Relaxed crystal structures

Ba2GeO3(TeO3) (P212121), relaxed in HSE06:
{"group": "P2_12_12_1", "cell": {"a": 4.62, "b": 5.864, "c": 26.859}, "sites": [["Ba", "4a", 0.4396, 0.6827, 0.0685], ["Ba", "4a", 0.9736, 0.2448, 0.1724], ["Ge", "4a", 0.8936, 0.1919, 0.0361], ["Te", "4a", 0.4944, 0.7543, 0.2084], ["O", "4a", 0.5115, 0.2249, 0.0249], ["O", "4a", 0.9706, 0.3868, 0.082], ["O", "4a", 0.9493, 0.9029, 0.0433], ["O", "4a", 0.465, 0.5005, 0.1677], ["O", "4a", 0.4601, 0.9766, 0.1597], ["O", "4a", 0.8945, 0.7631, 0.2175]]}

Ba2SiO3(TeO3) (P212121), relaxed in HSE06:
{"group": "P2_12_12_1", "cell": {"a": 4.605, "b": 5.789, "c": 26.459}, "sites": [["Ba", "4a", 0.4392, 0.6837, 0.0675], ["Ba", "4a", 0.9709, 0.2256, 0.1688], ["Si", "4a", 0.8924, 0.1974, 0.0342], ["Te", "4a", 0.4945, 0.7339, 0.2082], ["O", "4a", 0.5421, 0.2315, 0.0208], ["O", "4a", 0.969, 0.3799, 0.0776], ["O", "4a", 0.9461, 0.9271, 0.0446], ["O", "4a", 0.4623, 0.481, 0.1658], ["O", "4a", 0.4586, 0.9596, 0.1588], ["O", "4a", 0.8965, 0.7411, 0.2164]]}

Ba2SrWO6 (P21/c), relaxed in HSE06:
{"group": "P2_1/n", "cell": {"a": 6.085, "b": 6.062, "c": 8.56, "beta": 90.64}, "sites": [["Ba", "4e", 0.9933, 0.0216, 0.251], ["Sr", "2c", 0, 0.5, 0], ["W", "2b", 0.5, 0, 0], ["O", "4e", 0.0702, 0.4856, 0.2819], ["O", "4e", 0.693, 0.2459, 0.0403], ["O", "4e", 0.2588, 0.1987, 0.9636]]}

Ba2BiO2(AsO4) (Cmc21), relaxed in HSE06:
{"group": "Cmc2_1", "cell": {"a": 10.028, "b": 13.109, "c": 5.843}, "sites": [["Ba", "8b", 0.2995, 0.8863, 0.25], ["Bi", "4a", 0, 0.0738, 0.2327], ["As", "4a", 0, 0.6841, 0.2959], ["O", "8b", 0.1331, -0.0036, -0.0082], ["O", "8b", 0.1387, 0.7426, 0.3958], ["O", "4a", 0, 0.5651, 0.4113], ["O", "4a", 0, 0.6833, 1.0082]]}

Ba2SbO2(AsO4) (Cc), relaxed in HSE06:
{"group": "Cc", "cell": {"a": 10.045, "b": 14.175, "c": 5.626, "beta": 91.56}, "sites": [["Ba", "4a", 0.299, 0.8767, 0.24], ["Ba", "4a", 0.7161, 0.8786, 0.26], ["Sb", "4a", 0.009, 0.0615, 0.2537], ["As", "4a", 0.0093, 0.6796, 0.2962], ["O", "4a", 0.1332, 0.0101, 0.983], ["O", "4a", 0.8837, 0.9928, 0.0257], ["O", "4a", 0.1529, 0.7351, 0.3732], ["O", "4a", 0.8715, 0.7396, 0.373], ["O", "4a", 0.008, 0.5783, 0.455], ["O", "4a", 0.0056, 0.6602, 1.0017]]}

Ba2SrWO6 (I4/m), relaxed in HSE06:
{"group": "I4/m", "cell": {"a": 6.021, "c": 8.681}, "sites": [["Ba", "4d", 0, 0.5, 0.25], ["Sr", "2b", 0, 0, 0.5], ["W", "2a", 0, 0, 0], ["O", "4e", 0, 0, 0.2216], ["O", "8h", 0.1647, 0.727, 0]]}
